Relaxed surfaces of Li2GaAlIn4Te4Sb4 (P-42m)

Miller indices refer to the conventional cell with roughly a = 6.3 Å, c = 12.8 Å. A slab's termination, or an adsorbate's site, needn't be the most stable one. Unless it was free, the lattice is the bulk crystal's, which may come from another functional.

A (001) slab (1 Al, 1 Ga, 4 In, 2 Li, 4 Sb and 4 Te atoms), relaxed in r2SCAN+rVV10 with the first 6 atoms held:
16
Lattice="6.3252 0 0 0 6.3252 0 0 0 27.166" pbc="T T F"
Sb 4.75 1.576 12.107
Sb 1.576 4.75 12.107
Ga 0 0 13.583
Al 3.163 3.163 13.583
Sb 1.576 1.576 15.059
Sb 4.75 4.75 15.059
Li 3.163 3.163 7.971
Te 1.407 1.407 8.702
Te 4.918 4.918 8.702
In 3.163 0 10.414
In 0 3.163 10.414
In 3.163 0 16.752
In 0 3.163 16.752
Te 4.566 1.759 18.463
Te 1.759 4.566 18.463
Li 0 0 19.18

A (001) slab (2 Al, 2 Ga, 8 In, 4 Li, 8 Sb and 8 Te atoms), relaxed in r2SCAN+rVV10:
32
Lattice="6.3252 0 0 0 12.6504 0 0 0 27.166" pbc="T T F"
Li 3.158 2.959 7.967
Li 3.167 9.292 7.965
Te 4.917 1.208 8.702
Te 1.407 4.719 8.7
Te 4.919 7.535 8.701
Te 1.409 11.043 8.698
In 0 2.965 10.413
In 3.162 6.127 10.412
In 0.001 9.291 10.412
In 3.162 12.451 10.412
Sb 1.584 1.385 12.105
Sb 4.742 4.544 12.105
Sb 1.584 7.711 12.106
Sb 4.742 10.869 12.106
Al 3.162 2.965 13.582
Ga 0.001 6.128 13.583
Al 3.163 9.29 13.584
Ga 6.324 12.453 13.583
Sb 4.741 1.386 15.061
Sb 1.583 4.543 15.06
Sb 4.741 7.71 15.061
Sb 1.583 10.87 15.061
In 6.324 2.966 16.754
In 3.163 6.125 16.754
In 0 9.29 16.753
In 3.163 12.452 16.754
Te 1.406 1.21 18.465
Te 4.917 4.718 18.468
Te 1.408 7.534 18.464
Te 4.918 11.044 18.466
Li 3.158 2.967 19.201
Li 3.167 9.284 19.199

A (001) slab (1 Al, 1 Ga, 4 In, 2 Li, 4 Sb and 4 Te atoms), relaxed in r2SCAN+rVV10 with the first 8 atoms held:
16
Lattice="6.3252 0 0 0 6.3252 0 0 0 25.615" pbc="T T F"
In 3.163 0 10.421
In 0 3.163 10.421
Sb 4.75 1.576 12.107
Sb 1.576 4.75 12.107
Ga 0 0 13.583
Al 3.163 3.163 13.583
Sb 1.576 1.576 15.059
Sb 4.75 4.75 15.059
Li 5.258 1.067 8.342
Li 2.109 4.217 8.341
Te 1.598 1.559 8.541
Te 4.766 4.727 8.541
In 0.002 3.165 16.826
In 3.16 6.324 16.826
Te 4.724 1.601 18.444
Te 1.593 4.732 18.452

A (102) slab (3 Al, 3 Ga, 12 In, 6 Li, 12 Sb and 12 Te atoms), relaxed in r2SCAN+rVV10 with the first 16 atoms held:
48
Lattice="6.3252 0 0 0 18.015 0 0 0 25.7776" pbc="T T F"
Sb 1.576 0.068 11.673
In 3.163 2.375 11.736
Te 1.583 9.124 11.732
Te 1.583 4.697 11.802
Li 3.163 6.911 11.767
In 3.163 11.446 11.798
Al 3.163 15.918 11.767
Sb 1.576 13.753 11.861
Sb 4.75 15.855 13.933
In 0 0.154 13.987
Li 0 4.69 14.019
Te 4.742 6.906 13.981
Ga 0 13.698 14.019
Te 4.742 2.474 14.057
In 0 9.226 14.05
Sb 4.75 11.541 14.104
Sb 1.589 4.52 6.91
Te 1.65 9.074 6.965
Sb 1.197 0.307 7.079
Te 1.363 13.694 7.109
Li 2.875 11.393 7.524
Al 2.728 2.346 7.839
In 2.892 6.838 7.781
In 2.617 16.067 7.805
Li 0.223 9.181 9.283
In 0.153 4.592 9.355
Ga 0.015 0.121 9.484
Sb 4.809 2.298 9.46
Te 4.747 11.302 9.476
In 6.291 13.621 9.546
Te 4.944 6.944 9.646
Sb 4.743 15.98 9.612
Te 1.781 4.643 16.135
Sb 1.574 13.643 16.163
In 3.128 15.995 16.239
Te 1.587 0.3 16.308
Sb 1.643 9.294 16.322
Al 3.184 11.48 16.309
In 3.305 6.997 16.425
Li 3.388 2.415 16.506
Ga 5.897 9.245 17.928
In 6.054 4.767 17.998
In 5.774 13.559 17.966
Li 6.032 0.206 18.258
Sb 4.403 11.281 18.71
Te 4.514 15.92 18.683
Te 4.815 2.532 18.823
Sb 4.756 7.092 18.863

A (110) slab (3 Al, 3 Ga, 12 In, 6 Li, 12 Sb and 12 Te atoms), relaxed in r2SCAN+rVV10 with the first 16 atoms held:
48
Lattice="8.9452 0 0 0 12.826 0 0 0 25.5295" pbc="T T F"
Li 0 0 11.643
Li 4.473 0 11.643
Sb 2.244 4.937 11.643
Sb 6.701 4.937 11.643
Al 0 6.413 11.643
Ga 4.473 6.413 11.643
Te 2.234 11.275 11.643
Te 6.711 11.275 11.643
Te 0 1.551 13.876
Te 4.473 1.551 13.881
In 2.236 3.251 13.879
In 6.709 3.251 13.879
Sb 0 7.889 13.887
Sb 4.473 7.889 13.871
In 2.236 9.575 13.879
In 6.709 9.575 13.879
Sb 2.224 4.856 6.848
Sb 6.721 4.856 6.848
Te 2.236 11.046 6.994
Te 6.709 11.046 6.994
Li 0 12.424 7.483
Li 4.473 12.422 7.467
Ga 0 6.027 7.733
Al 4.473 6.022 7.728
In 2.242 3.338 9.242
In 6.703 3.338 9.242
In 2.237 9.652 9.284
In 6.708 9.652 9.284
Te 0 1.631 9.396
Te 4.473 1.618 9.381
Sb 0 7.962 9.521
Sb 4.473 7.958 9.527
Sb 2.229 5.019 16.093
Sb 6.716 5.019 16.093
Te 2.235 11.35 16.117
Te 6.71 11.35 16.117
Li 0 0.076 16.218
Li 4.473 0.073 16.221
Ga 0 6.536 16.18
Al 4.473 6.535 16.188
In 2.233 9.141 17.753
In 6.712 9.141 17.753
In 2.235 2.959 17.915
In 6.71 2.959 17.915
Sb 0 7.702 18.575
Sb 4.473 7.724 18.586
Te 0 1.522 18.729
Te 4.473 1.523 18.728

A (100) slab (2 Al, 2 Ga, 8 In, 4 Li, 8 Sb and 8 Te atoms), relaxed in r2SCAN+rVV10 with the first 12 atoms held:
32
Lattice="6.3252 0 0 0 12.826 0 0 0 26.9979" pbc="T T F"
Li 3.163 0 11.916
In 0 3.251 11.916
Al 3.163 6.413 11.916
In 0 9.575 11.916
Te 4.742 1.551 13.495
Sb 1.576 4.937 13.503
Sb 4.75 7.889 13.503
Te 1.583 11.275 13.495
Li 0 0 15.078
In 3.163 3.251 15.078
Ga 0 6.413 15.078
In 3.163 9.575 15.078
Te 5.164 2.555 7.029
Sb 0.808 4.604 7.05
In 2.945 3.465 8.62
In 2.25 10.683 8.777
Li 5.892 0.593 8.894
Ga 0.293 6.031 9.195
Sb 1.733 7.971 10.229
Te 4.808 11.26 10.229
Te 1.649 1.567 10.299
Sb 4.606 4.9 10.389
Sb 1.425 7.923 16.601
Te 4.803 11.262 16.696
Te 1.659 1.556 16.763
Sb 4.913 4.851 16.75
Al 3.445 6.785 17.798
Li 2.727 12.227 18.107
In 5.429 2.151 18.198
In 6.082 9.354 18.371
Sb 3.96 8.228 19.964
Te 1.977 10.265 19.958
